Relaxed structures from a DFT study of an adlayer of NH on Si-terminated C54-TiSi2(111)

They can include metastable forms and reference structures, such as a clean host or a free molecule. Learned potentials proposed many of the starting structures, and made any amorphous part.

A slab (HNSi48Ti24), relaxed in rev-vdW-DF2 with the first 30 atoms held:
74
Lattice="11.8869 0 0 -3.2621 11.4608 0 0 0 22.5" pbc="T T F"
Si 0.07 2.651 6
Si 6.014 2.651 6
Si 2.945 6.471 6
Si 8.889 6.471 6
Si -0.123 10.292 6
Si 5.82 10.292 6
Si 3.042 1.896 6.934
Si 8.986 1.896 6.934
Si -0.026 5.716 6.934
Si 5.917 5.716 6.934
Si 2.849 9.536 6.934
Si 8.792 9.536 6.934
Ti 5.072 0.384 7.256
Ti 11.016 0.384 7.256
Ti 2.004 4.204 7.256
Ti 7.947 4.204 7.256
Ti -1.065 8.024 7.256
Ti 4.879 8.024 7.256
Ti -0.968 3.448 8.19
Ti 4.975 3.448 8.19
Ti 1.907 7.269 8.19
Ti 7.85 7.269 8.19
Ti -1.162 11.089 8.19
Ti 4.782 11.089 8.19
Si 1.062 1.936 8.512
Si 7.005 1.936 8.512
Si 3.937 5.757 8.512
Si 9.88 5.757 8.512
Si 0.868 9.577 8.512
Si 6.812 9.577 8.512
Si 9.934 1.198 9.44
Si 4.012 1.205 9.453
Si 0.926 5.021 9.463
Si 6.87 5.037 9.455
Si 3.806 8.844 9.456
Si -2.138 8.854 9.46
Si 2.911 3.439 9.722
Si 8.848 3.458 9.701
Si -0.147 7.271 9.734
Si 5.802 7.275 9.733
Si 2.731 11.084 9.729
Si 8.668 11.098 9.731
Si 5.896 2.711 10.537
Si 2.828 6.52 10.535
Si 8.762 6.537 10.537
Si -0.229 10.334 10.544
Si 5.706 10.34 10.533
Si -0.082 2.702 10.638
Ti 2.009 1.168 11.102
Ti 7.924 1.175 11.089
Ti -1.092 5.018 11.102
Ti 4.864 5.002 11.121
Ti 1.805 8.813 11.13
Ti 7.749 8.833 11.143
Ti 4.942 0.44 11.889
Ti 10.877 0.439 11.927
Ti 1.904 4.271 11.903
Ti 7.816 4.26 11.882
Ti -1.204 8.086 11.903
Ti 4.735 8.079 11.895
Si 3.852 2.737 12.231
Si 9.764 2.751 12.247
Si -2.299 10.394 12.247
Si 0.73 6.543 12.266
Si 6.694 6.561 12.26
Si 3.621 10.382 12.262
Si 6.19 2.568 12.892
Si 3.074 6.438 12.894
Si 9.042 6.399 12.891
Si 0.032 10.235 12.908
Si 5.951 10.222 12.888
Si 0.567 2.509 12.995
N 10.841 1.934 13.496
H 10.566 1.792 14.47

A slab (HNSi48Ti24), relaxed in rev-vdW-DF2 with the first 30 atoms held:
74
Lattice="11.8869 0 0 -3.2621 11.4608 0 0 0 22.5" pbc="T T F"
Si 0.07 2.651 6
Si 6.014 2.651 6
Si 2.945 6.471 6
Si 8.889 6.471 6
Si -0.123 10.292 6
Si 5.82 10.292 6
Si 3.042 1.896 6.934
Si 8.986 1.896 6.934
Si -0.026 5.716 6.934
Si 5.917 5.716 6.934
Si 2.849 9.536 6.934
Si 8.792 9.536 6.934
Ti 5.072 0.384 7.256
Ti 11.016 0.384 7.256
Ti 2.004 4.204 7.256
Ti 7.947 4.204 7.256
Ti -1.065 8.024 7.256
Ti 4.879 8.024 7.256
Ti -0.968 3.448 8.19
Ti 4.975 3.448 8.19
Ti 1.907 7.269 8.19
Ti 7.85 7.269 8.19
Ti -1.162 11.089 8.19
Ti 4.782 11.089 8.19
Si 1.062 1.936 8.512
Si 7.005 1.936 8.512
Si 3.937 5.757 8.512
Si 9.88 5.757 8.512
Si 0.868 9.577 8.512
Si 6.812 9.577 8.512
Si 6.861 5.023 9.449
Si 3.823 8.852 9.446
Si 3.995 1.203 9.461
Si 9.929 1.223 9.452
Si 0.928 5.031 9.454
Si -2.138 8.846 9.456
Si 2.932 3.451 9.732
Si 8.857 3.462 9.74
Si -0.151 7.273 9.72
Si 5.787 7.263 9.723
Si 2.718 11.077 9.73
Si 8.676 11.093 9.755
Si 5.883 2.684 10.538
Si 2.841 6.515 10.532
Si 8.744 6.523 10.535
Si 5.696 10.348 10.524
Si -0.059 2.705 10.558
Si -0.248 10.349 10.589
Ti 7.924 1.183 11.134
Ti -1.1 5.024 11.109
Ti 4.868 4.992 11.128
Ti 1.821 8.803 11.077
Ti 7.719 8.825 11.11
Ti 1.955 1.177 11.219
Ti 4.91 0.43 11.901
Ti 10.918 0.522 11.93
Ti 1.887 4.277 11.877
Ti 7.752 4.28 11.882
Ti -1.159 8.05 11.911
Ti 4.744 8.1 11.886
Si 0.773 6.546 12.224
Si -2.274 10.225 12.244
Si 3.787 2.723 12.297
Si 9.673 2.762 12.274
Si 6.685 6.582 12.263
Si 3.602 10.382 12.276
N 0.835 0.367 12.915
Si 6.122 2.602 12.896
Si -0.027 3.095 12.936
Si 3.103 6.429 12.894
Si 9.029 6.402 12.886
Si 0.233 10.04 12.914
Si 5.955 10.289 12.873
H 1.121 0.633 13.859

A slab (HNSi48Ti24), relaxed in rev-vdW-DF2 with the first 30 atoms held:
74
Lattice="11.8869 0 0 -3.2621 11.4608 0 0 0 22.5" pbc="T T F"
Si 0.07 2.651 6
Si 6.014 2.651 6
Si 2.945 6.471 6
Si 8.889 6.471 6
Si -0.123 10.292 6
Si 5.82 10.292 6
Si 3.042 1.896 6.934
Si 8.986 1.896 6.934
Si -0.026 5.716 6.934
Si 5.917 5.716 6.934
Si 2.849 9.536 6.934
Si 8.792 9.536 6.934
Ti 5.072 0.384 7.256
Ti 11.016 0.384 7.256
Ti 2.004 4.204 7.256
Ti 7.947 4.204 7.256
Ti -1.065 8.024 7.256
Ti 4.879 8.024 7.256
Ti -0.968 3.448 8.19
Ti 4.975 3.448 8.19
Ti 1.907 7.269 8.19
Ti 7.85 7.269 8.19
Ti -1.162 11.089 8.19
Ti 4.782 11.089 8.19
Si 1.062 1.936 8.512
Si 7.005 1.936 8.512
Si 3.937 5.757 8.512
Si 9.88 5.757 8.512
Si 0.868 9.577 8.512
Si 6.812 9.577 8.512
Si 9.95 1.198 9.45
Si 4.001 1.216 9.46
Si 0.928 5.036 9.452
Si 6.894 5.027 9.454
Si -2.136 8.843 9.462
Si 3.799 8.847 9.455
Si 8.871 3.438 9.736
Si 2.918 3.468 9.731
Si -0.15 7.27 9.726
Si 5.799 7.259 9.74
Si 2.72 11.098 9.729
Si 8.667 11.078 9.728
Si -0.064 2.692 10.545
Si 8.772 6.508 10.539
Si 5.699 10.315 10.536
Si -0.256 10.36 10.531
Si 5.931 2.728 10.573
Si 2.818 6.559 10.622
Ti 1.976 1.191 11.124
Ti 7.951 1.154 11.093
Ti -1.068 5.005 11.134
Ti 4.878 5.004 11.112
Ti 1.764 8.85 11.07
Ti 7.739 8.805 11.129
Ti 10.873 0.425 11.89
Ti 4.963 0.461 11.921
Ti 1.819 4.237 11.897
Ti 7.816 4.251 11.908
Ti -1.164 8.072 11.905
Ti 4.726 8.056 11.898
Si 3.882 2.748 12.112
Si 3.613 10.341 12.238
Si -2.306 10.372 12.246
Si 9.754 2.719 12.264
Si 6.678 6.546 12.301
Si 0.874 6.572 12.25
Si 6.349 2.442 12.926
Si 0.206 2.561 12.91
Si 9.028 6.433 12.892
Si 0.041 10.244 12.884
Si 5.951 10.226 12.896
N 3.732 4.376 13.047
Si 3.248 6.208 12.998
H 4.05 4.199 14.011

A slab (HNSi48Ti24), relaxed in rev-vdW-DF2 with the first 30 atoms held:
74
Lattice="11.8869 0 0 -3.2621 11.4608 0 0 0 22.5" pbc="T T F"
Si 0.07 2.651 6
Si 6.014 2.651 6
Si 2.945 6.471 6
Si 8.889 6.471 6
Si -0.123 10.292 6
Si 5.82 10.292 6
Si 3.042 1.896 6.934
Si 8.986 1.896 6.934
Si -0.026 5.716 6.934
Si 5.917 5.716 6.934
Si 2.849 9.536 6.934
Si 8.792 9.536 6.934
Ti 5.072 0.384 7.256
Ti 11.016 0.384 7.256
Ti 2.004 4.204 7.256
Ti 7.947 4.204 7.256
Ti -1.065 8.024 7.256
Ti 4.879 8.024 7.256
Ti -0.968 3.448 8.19
Ti 4.975 3.448 8.19
Ti 1.907 7.269 8.19
Ti 7.85 7.269 8.19
Ti -1.162 11.089 8.19
Ti 4.782 11.089 8.19
Si 1.062 1.936 8.512
Si 7.005 1.936 8.512
Si 3.937 5.757 8.512
Si 9.88 5.757 8.512
Si 0.868 9.577 8.512
Si 6.812 9.577 8.512
Si 4.002 1.207 9.437
Si 3.82 8.85 9.446
Si 9.94 1.192 9.467
Si 0.914 5.036 9.454
Si 6.87 5.009 9.463
Si -2.133 8.86 9.459
Si 8.872 3.441 9.734
Si 2.919 3.468 9.721
Si 5.78 7.242 9.719
Si 2.72 11.085 9.738
Si 8.688 11.112 9.707
Si -0.165 7.291 9.762
Si -0.062 2.7 10.549
Si 5.882 2.689 10.542
Si 2.823 6.493 10.519
Si 8.761 6.527 10.548
Si 5.712 10.335 10.549
Si -0.268 10.33 10.63
Ti 1.99 1.234 11.02
Ti 7.926 1.161 11.139
Ti -1.094 4.989 11.117
Ti 4.866 4.995 11.134
Ti 1.826 8.797 11.079
Ti 7.706 8.802 11.079
Ti 11.004 0.318 11.93
Ti 4.887 0.43 11.904
Ti 7.818 4.216 11.905
Ti 1.84 4.282 11.895
Ti 4.758 8.089 11.88
Ti -1.325 8.188 11.935
Si 9.794 2.669 12.235
Si 0.672 6.59 12.242
Si 3.578 10.378 12.24
Si 3.795 2.757 12.262
Si 6.706 6.543 12.27
N 8.832 9.605 12.618
Si -1.738 10.794 12.573
Si 0.236 2.579 12.919
Si 6.125 2.584 12.9
Si 9.07 6.286 12.905
Si 3.01 6.501 12.879
Si 5.826 10.362 12.93
Si 0.387 9.896 13.045
H 8.532 9.307 13.554

A slab (HNSi48Ti24), relaxed in rev-vdW-DF2 with the first 30 atoms held:
74
Lattice="11.8869 0 0 -3.2621 11.4608 0 0 0 22.5" pbc="T T F"
Si 0.07 2.651 6
Si 6.014 2.651 6
Si 2.945 6.471 6
Si 8.889 6.471 6
Si -0.123 10.292 6
Si 5.82 10.292 6
Si 3.042 1.896 6.934
Si 8.986 1.896 6.934
Si -0.026 5.716 6.934
Si 5.917 5.716 6.934
Si 2.849 9.536 6.934
Si 8.792 9.536 6.934
Ti 5.072 0.384 7.256
Ti 11.016 0.384 7.256
Ti 2.004 4.204 7.256
Ti 7.947 4.204 7.256
Ti -1.065 8.024 7.256
Ti 4.879 8.024 7.256
Ti -0.968 3.448 8.19
Ti 4.975 3.448 8.19
Ti 1.907 7.269 8.19
Ti 7.85 7.269 8.19
Ti -1.162 11.089 8.19
Ti 4.782 11.089 8.19
Si 1.062 1.936 8.512
Si 7.005 1.936 8.512
Si 3.937 5.757 8.512
Si 9.88 5.757 8.512
Si 0.868 9.577 8.512
Si 6.812 9.577 8.512
Si 9.952 1.216 9.447
Si 6.852 5.05 9.434
Si 4.009 1.21 9.457
Si 0.927 5.026 9.458
Si -2.14 8.841 9.456
Si 3.795 8.849 9.454
Si 2.919 3.444 9.716
Si 8.835 3.458 9.724
Si -0.145 7.27 9.731
Si 5.795 7.289 9.719
Si 2.717 11.096 9.721
Si 8.676 11.088 9.733
Si -0.032 2.705 10.548
Si 2.812 6.53 10.531
Si 8.767 6.509 10.534
Si -0.257 10.327 10.549
Si 5.714 10.322 10.54
Si 5.914 2.732 10.626
Ti 2.005 1.179 11.126
Ti 7.943 1.16 11.069
Ti 4.833 5.025 11.055
Ti 1.79 8.817 11.122
Ti 7.75 8.816 11.121
Ti -1.072 5.004 11.156
Ti 4.948 0.411 11.918
Ti 10.884 0.425 11.9
Ti 1.897 4.24 11.898
Ti -1.193 8.077 11.895
Ti 4.741 8.069 11.89
Ti 7.755 4.214 12.051
Si 3.923 2.748 12.186
Si 9.803 2.711 12.156
Si 6.696 6.58 12.234
Si 3.646 10.345 12.209
Si 0.763 6.554 12.254
Si -2.305 10.377 12.261
Si 0.231 2.581 12.912
Si 3.103 6.399 12.887
Si 9.019 6.44 12.885
Si 0.032 10.23 12.914
Si 5.974 10.22 12.905
Si 6.356 2.11 13.071
N 6.99 3.538 13.757
H 6.554 4.037 14.535

A slab (H3N3Si48Ti24), relaxed in rev-vdW-DF2 with the first 30 atoms held:
78
Lattice="11.8869 0 0 -3.2621 11.4608 0 0 0 22.5" pbc="T T F"
Si 0.07 2.651 6
Si 6.014 2.651 6
Si 2.945 6.471 6
Si 8.889 6.471 6
Si -0.123 10.292 6
Si 5.82 10.292 6
Si 3.042 1.896 6.934
Si 8.986 1.896 6.934
Si -0.026 5.716 6.934
Si 5.917 5.716 6.934
Si 2.849 9.536 6.934
Si 8.792 9.536 6.934
Ti 5.072 0.384 7.256
Ti 11.016 0.384 7.256
Ti 2.004 4.204 7.256
Ti 7.947 4.204 7.256
Ti -1.065 8.024 7.256
Ti 4.879 8.024 7.256
Ti -0.968 3.448 8.19
Ti 4.975 3.448 8.19
Ti 1.907 7.269 8.19
Ti 7.85 7.269 8.19
Ti -1.162 11.089 8.19
Ti 4.782 11.089 8.19
Si 1.062 1.936 8.512
Si 7.005 1.936 8.512
Si 3.937 5.757 8.512
Si 9.88 5.757 8.512
Si 0.868 9.577 8.512
Si 6.812 9.577 8.512
Si 9.906 1.236 9.416
Si -2.126 8.846 9.433
Si 3.817 8.846 9.435
Si 3.998 1.193 9.466
Si 0.932 5.026 9.455
Si 6.868 5.027 9.452
Si 2.926 3.447 9.723
Si 8.868 3.477 9.725
Si -0.138 7.274 9.734
Si 5.782 7.27 9.7
Si 2.727 11.085 9.71
Si 8.615 11.102 9.677
Si -0.061 2.705 10.519
Si 5.885 2.717 10.535
Si 2.819 6.505 10.549
Si 8.799 6.505 10.545
Si -0.228 10.358 10.637
Si 5.715 10.364 10.673
Ti 7.904 1.206 11.045
Ti 1.982 1.202 11.114
Ti -1.056 4.998 11.141
Ti 4.865 5.001 11.123
Ti 1.846 8.815 11.106
Ti 7.744 8.788 11.054
Ti 5.02 0.419 11.906
Ti 1.888 4.252 11.887
Ti 7.805 4.257 11.895
Ti 4.703 8.021 11.889
Ti -1.179 8.052 11.931
Ti 10.891 0.446 11.995
Si -2.264 10.349 12.123
Si 9.746 2.74 12.245
Si 6.731 6.547 12.162
Si 0.792 6.557 12.246
Si 3.831 2.705 12.255
Si 3.82 10.414 12.265
Si 0.202 2.646 12.861
Si 6.193 2.564 12.89
Si 3.118 6.345 12.919
Si 9.061 6.365 12.911
Si 0.4 10.115 13.008
Si 6.655 9.657 13.146
N 4.889 9.499 13.475
N -1.254 9.606 13.459
N 7.228 11.127 13.803
H 4.536 9.291 14.412
H -1.578 9.498 14.422
H 10.03 0.192 14.551

A slab (H3N3Si48Ti24), relaxed in rev-vdW-DF2 with the first 30 atoms held:
78
Lattice="11.8869 0 0 -3.2621 11.4608 0 0 0 22.5" pbc="T T F"
Si 0.07 2.651 6
Si 6.014 2.651 6
Si 2.945 6.471 6
Si 8.889 6.471 6
Si -0.123 10.292 6
Si 5.82 10.292 6
Si 3.042 1.896 6.934
Si 8.986 1.896 6.934
Si -0.026 5.716 6.934
Si 5.917 5.716 6.934
Si 2.849 9.536 6.934
Si 8.792 9.536 6.934
Ti 5.072 0.384 7.256
Ti 11.016 0.384 7.256
Ti 2.004 4.204 7.256
Ti 7.947 4.204 7.256
Ti -1.065 8.024 7.256
Ti 4.879 8.024 7.256
Ti -0.968 3.448 8.19
Ti 4.975 3.448 8.19
Ti 1.907 7.269 8.19
Ti 7.85 7.269 8.19
Ti -1.162 11.089 8.19
Ti 4.782 11.089 8.19
Si 1.062 1.936 8.512
Si 7.005 1.936 8.512
Si 3.937 5.757 8.512
Si 9.88 5.757 8.512
Si 0.868 9.577 8.512
Si 6.812 9.577 8.512
Si 0.936 5.015 9.432
Si 6.872 5.01 9.429
Si 3.818 8.847 9.444
Si 3.99 1.197 9.463
Si 9.929 1.221 9.451
Si -2.145 8.842 9.454
Si 2.932 3.455 9.725
Si 8.857 3.461 9.729
Si -0.174 7.269 9.678
Si 5.769 7.263 9.68
Si 2.724 11.076 9.726
Si 8.68 11.09 9.75
Si -0.041 2.686 10.544
Si 5.888 2.664 10.539
Si 5.688 10.354 10.517
Si 2.838 6.528 10.63
Si 8.736 6.537 10.635
Si -0.256 10.36 10.594
Ti 1.799 8.813 11.021
Ti 7.923 1.169 11.137
Ti -1.088 4.991 11.057
Ti 4.879 4.963 11.076
Ti 7.703 8.842 11.071
Ti 1.961 1.176 11.235
Ti 4.922 0.422 11.896
Ti 10.931 0.507 11.932
Ti 1.914 4.265 11.906
Ti 7.769 4.265 11.903
Ti -1.101 8.045 11.909
Ti 4.803 8.098 11.876
Si 9.683 2.741 12.237
Si 0.841 6.551 12.168
Si 6.748 6.587 12.204
Si 3.82 2.715 12.288
Si -2.274 10.18 12.268
Si 3.588 10.333 12.287
N 0.841 0.326 12.923
Si 6.155 2.562 12.898
Si -0.021 3.055 12.915
Si 0.286 10.019 12.909
Si 5.971 10.283 12.859
Si 3.538 6.266 12.991
Si 9.443 6.25 12.986
N 1.882 5.798 13.465
N 7.794 5.767 13.473
H 1.147 0.609 13.856
H 7.499 5.638 14.442
H 1.583 5.667 14.432

A slab (H3N3Si48Ti24), relaxed in rev-vdW-DF2 with the first 30 atoms held:
78
Lattice="11.8869 0 0 -3.2621 11.4608 0 0 0 22.5" pbc="T T F"
Si 0.07 2.651 6
Si 6.014 2.651 6
Si 2.945 6.471 6
Si 8.889 6.471 6
Si -0.123 10.292 6
Si 5.82 10.292 6
Si 3.042 1.896 6.934
Si 8.986 1.896 6.934
Si -0.026 5.716 6.934
Si 5.917 5.716 6.934
Si 2.849 9.536 6.934
Si 8.792 9.536 6.934
Ti 5.072 0.384 7.256
Ti 11.016 0.384 7.256
Ti 2.004 4.204 7.256
Ti 7.947 4.204 7.256
Ti -1.065 8.024 7.256
Ti 4.879 8.024 7.256
Ti -0.968 3.448 8.19
Ti 4.975 3.448 8.19
Ti 1.907 7.269 8.19
Ti 7.85 7.269 8.19
Ti -1.162 11.089 8.19
Ti 4.782 11.089 8.19
Si 1.062 1.936 8.512
Si 7.005 1.936 8.512
Si 3.937 5.757 8.512
Si 9.88 5.757 8.512
Si 0.868 9.577 8.512
Si 6.812 9.577 8.512
Si 4.008 1.193 9.436
Si 9.951 1.199 9.438
Si 6.859 5.013 9.441
Si 0.936 5.021 9.453
Si -2.139 8.836 9.46
Si 3.8 8.855 9.455
Si 2.901 3.441 9.686
Si 8.839 3.455 9.691
Si -0.15 7.261 9.72
Si 5.785 7.281 9.695
Si 2.735 11.096 9.724
Si 8.674 11.088 9.723
Si 2.821 6.544 10.533
Si -0.223 10.333 10.538
Si 5.709 10.342 10.536
Si -0.053 2.706 10.637
Si 5.887 2.718 10.641
Si 8.734 6.54 10.643
Ti 2.002 1.154 11.074
Ti 7.947 1.162 11.08
Ti -1.082 5 11.066
Ti 4.836 5.016 11.052
Ti 1.805 8.82 11.135
Ti 7.741 8.842 11.109
Ti 4.955 0.424 11.916
Ti 10.898 0.427 11.917
Ti 1.932 4.252 11.884
Ti 7.859 4.251 11.927
Ti -1.152 8.08 11.905
Ti 4.756 8.07 11.88
Si 3.887 2.746 12.213
Si 9.838 2.752 12.203
Si 0.785 6.522 12.228
Si 6.705 6.553 12.237
Si 3.661 10.372 12.245
Si -2.3 10.36 12.252
Si 3.145 6.374 12.882
Si 0.038 10.219 12.898
Si 6.004 10.178 12.891
Si 0.632 2.445 12.997
Si 6.581 2.392 12.987
Si 9.425 6.29 12.996
N 4.927 1.922 13.481
N 10.871 1.931 13.478
N 7.792 5.773 13.492
H 4.633 1.78 14.449
H 10.579 1.791 14.446
H 7.511 5.612 14.46

A slab (H3N3Si48Ti24), relaxed in rev-vdW-DF2 with the first 30 atoms held:
78
Lattice="11.8869 0 0 -3.2621 11.4608 0 0 0 22.5" pbc="T T F"
Si 0.07 2.651 6
Si 6.014 2.651 6
Si 2.945 6.471 6
Si 8.889 6.471 6
Si -0.123 10.292 6
Si 5.82 10.292 6
Si 3.042 1.896 6.934
Si 8.986 1.896 6.934
Si -0.026 5.716 6.934
Si 5.917 5.716 6.934
Si 2.849 9.536 6.934
Si 8.792 9.536 6.934
Ti 5.072 0.384 7.256
Ti 11.016 0.384 7.256
Ti 2.004 4.204 7.256
Ti 7.947 4.204 7.256
Ti -1.065 8.024 7.256
Ti 4.879 8.024 7.256
Ti -0.968 3.448 8.19
Ti 4.975 3.448 8.19
Ti 1.907 7.269 8.19
Ti 7.85 7.269 8.19
Ti -1.162 11.089 8.19
Ti 4.782 11.089 8.19
Si 1.062 1.936 8.512
Si 7.005 1.936 8.512
Si 3.937 5.757 8.512
Si 9.88 5.757 8.512
Si 0.868 9.577 8.512
Si 6.812 9.577 8.512
Si 4.008 1.196 9.447
Si 9.927 1.194 9.433
Si 0.945 5.015 9.449
Si 6.884 5.029 9.422
Si 3.793 8.841 9.458
Si -2.151 8.85 9.457
Si 2.913 3.433 9.703
Si 8.841 3.46 9.684
Si 5.777 7.268 9.691
Si 2.745 11.091 9.722
Si 8.663 11.101 9.733
Si -0.141 7.257 9.754
Si 5.919 2.702 10.531
Si 5.674 10.337 10.532
Si -0.082 2.693 10.639
Si 2.833 6.538 10.592
Si -0.242 10.323 10.558
Si 8.75 6.559 10.665
Ti 4.885 4.978 11.034
Ti 1.993 1.173 11.086
Ti 7.933 1.174 11.1
Ti -1.084 4.997 11.058
Ti 7.704 8.853 11.083
Ti 1.76 8.809 11.217
Ti 4.971 0.43 11.868
Ti 10.832 0.449 11.909
Ti 1.974 4.219 11.915
Ti 7.818 4.252 11.894
Ti 4.751 8.047 11.884
Ti -1.131 8.156 11.935
Si 3.906 2.71 12.184
Si 9.8 2.771 12.216
Si 0.812 6.362 12.243
Si 6.742 6.573 12.234
Si 3.621 10.345 12.281
Si -2.405 10.36 12.267
Si 6.228 2.527 12.888
Si 3.359 6.196 12.908
N 0.683 7.965 12.907
Si 5.97 10.18 12.88
Si -0.211 10.719 12.933
Si 0.601 2.47 13
Si 9.513 6.192 13.006
N 10.849 1.955 13.483
N 7.826 5.756 13.463
H 0.968 8.233 13.851
H 7.54 5.599 14.431
H 10.559 1.808 14.451

A slab (H6N6Si48Ti24), relaxed in rev-vdW-DF2 with the first 30 atoms held:
84
Lattice="11.8869 0 0 -3.2621 11.4608 0 0 0 22.5" pbc="T T F"
Si 0.07 2.651 6
Si 6.014 2.651 6
Si 2.945 6.471 6
Si 8.889 6.471 6
Si -0.123 10.292 6
Si 5.82 10.292 6
Si 3.042 1.896 6.934
Si 8.986 1.896 6.934
Si -0.026 5.716 6.934
Si 5.917 5.716 6.934
Si 2.849 9.536 6.934
Si 8.792 9.536 6.934
Ti 5.072 0.384 7.256
Ti 11.016 0.384 7.256
Ti 2.004 4.204 7.256
Ti 7.947 4.204 7.256
Ti -1.065 8.024 7.256
Ti 4.879 8.024 7.256
Ti -0.968 3.448 8.19
Ti 4.975 3.448 8.19
Ti 1.907 7.269 8.19
Ti 7.85 7.269 8.19
Ti -1.162 11.089 8.19
Ti 4.782 11.089 8.19
Si 1.062 1.936 8.512
Si 7.005 1.936 8.512
Si 3.937 5.757 8.512
Si 9.88 5.757 8.512
Si 0.868 9.577 8.512
Si 6.812 9.577 8.512
Si 9.932 1.223 9.415
Si 6.886 5.006 9.441
Si -2.148 8.844 9.426
Si 3.823 8.824 9.434
Si 3.991 1.201 9.457
Si 0.933 5.027 9.456
Si 8.878 3.444 9.713
Si 2.918 3.465 9.729
Si 5.788 7.239 9.694
Si -0.171 7.279 9.684
Si 2.726 11.091 9.719
Si 8.628 11.098 9.681
Si -0.056 2.719 10.529
Si 8.762 6.477 10.537
Si 5.926 2.708 10.63
Si 5.738 10.346 10.648
Si 2.805 6.537 10.681
Si -0.246 10.376 10.659
Ti 7.946 1.17 11.046
Ti 4.845 4.965 11.039
Ti 1.808 8.847 11.037
Ti 1.976 1.221 11.114
Ti -1.089 4.999 11.104
Ti 7.735 8.756 11.076
Ti 5.001 0.382 11.923
Ti 7.848 4.213 11.873
Ti 4.753 7.949 11.889
Ti -1.206 8.034 11.89
Ti 10.91 0.435 11.993
Ti 1.93 4.26 11.954
Si 3.94 2.642 12.132
Si -2.24 10.348 12.124
Si 6.716 6.445 12.18
Si 0.828 6.629 12.184
Si 3.817 10.338 12.168
Si 9.792 2.736 12.256
Si 0.261 2.602 12.867
Si 9.074 6.337 12.891
N 6.963 0.57 13.022
Si 6.476 2.346 13
N 4.005 4.299 13.033
Si 0.471 9.969 13.024
Si 6.634 9.66 13.147
Si 3.595 6.11 13.167
N 1.827 5.828 13.449
N 4.853 9.505 13.438
N -1.23 9.584 13.439
N 7.198 11.135 13.802
H 4.547 4.036 13.87
H 7.335 0.368 13.958
H 4.473 9.229 14.347
H 1.474 5.583 14.377
H -1.564 9.451 14.396
H 10.023 0.206 14.56

A slab (H6N6Si48Ti24), relaxed in rev-vdW-DF2 with the first 30 atoms held:
84
Lattice="11.8869 0 0 -3.2621 11.4608 0 0 0 22.5" pbc="T T F"
Si 0.07 2.651 6
Si 6.014 2.651 6
Si 2.945 6.471 6
Si 8.889 6.471 6
Si -0.123 10.292 6
Si 5.82 10.292 6
Si 3.042 1.896 6.934
Si 8.986 1.896 6.934
Si -0.026 5.716 6.934
Si 5.917 5.716 6.934
Si 2.849 9.536 6.934
Si 8.792 9.536 6.934
Ti 5.072 0.384 7.256
Ti 11.016 0.384 7.256
Ti 2.004 4.204 7.256
Ti 7.947 4.204 7.256
Ti -1.065 8.024 7.256
Ti 4.879 8.024 7.256
Ti -0.968 3.448 8.19
Ti 4.975 3.448 8.19
Ti 1.907 7.269 8.19
Ti 7.85 7.269 8.19
Ti -1.162 11.089 8.19
Ti 4.782 11.089 8.19
Si 1.062 1.936 8.512
Si 7.005 1.936 8.512
Si 3.937 5.757 8.512
Si 9.88 5.757 8.512
Si 0.868 9.577 8.512
Si 6.812 9.577 8.512
Si 9.919 1.229 9.414
Si 0.938 5.013 9.438
Si 6.88 5.002 9.425
Si -2.145 8.832 9.435
Si 3.808 8.839 9.431
Si 3.999 1.194 9.458
Si 5.765 7.259 9.649
Si 2.921 3.443 9.7
Si 8.871 3.458 9.717
Si -0.165 7.273 9.694
Si 2.735 11.101 9.728
Si 8.624 11.098 9.672
Si -0.052 2.69 10.518
Si 5.899 2.716 10.624
Si 2.802 6.533 10.646
Si 8.788 6.515 10.637
Si -0.226 10.378 10.658
Si 5.724 10.364 10.657
Ti 4.833 4.985 10.996
Ti 7.724 8.793 11.033
Ti 2 1.22 11.119
Ti 7.93 1.189 11.064
Ti -1.065 4.963 11.095
Ti 1.818 8.837 11.071
Ti 4.989 0.393 11.92
Ti 1.939 4.223 11.9
Ti 7.834 4.206 11.904
Ti -1.133 8.028 11.933
Ti 4.77 7.98 11.871
Ti 10.913 0.422 11.994
Si 6.767 6.501 12.098
Si -2.239 10.334 12.101
Si 3.976 2.716 12.233
Si 9.795 2.729 12.25
Si 0.867 6.552 12.199
Si 3.823 10.36 12.197
Si 0.253 2.599 12.853
N 6.93 0.595 13.031
Si 6.381 2.382 13.006
Si 3.575 6.127 13.007
Si 9.437 6.184 13.006
Si 0.459 10.003 13.038
Si 6.68 9.64 13.159
N 7.749 5.744 13.435
N 4.888 9.523 13.442
N -1.241 9.608 13.443
N 1.89 5.72 13.467
N 7.243 11.129 13.8
H 7.312 0.422 13.97
H 4.506 9.216 14.34
H 1.586 5.549 14.427
H 7.419 5.598 14.39
H -1.588 9.478 14.395
H 10.086 0.185 14.577
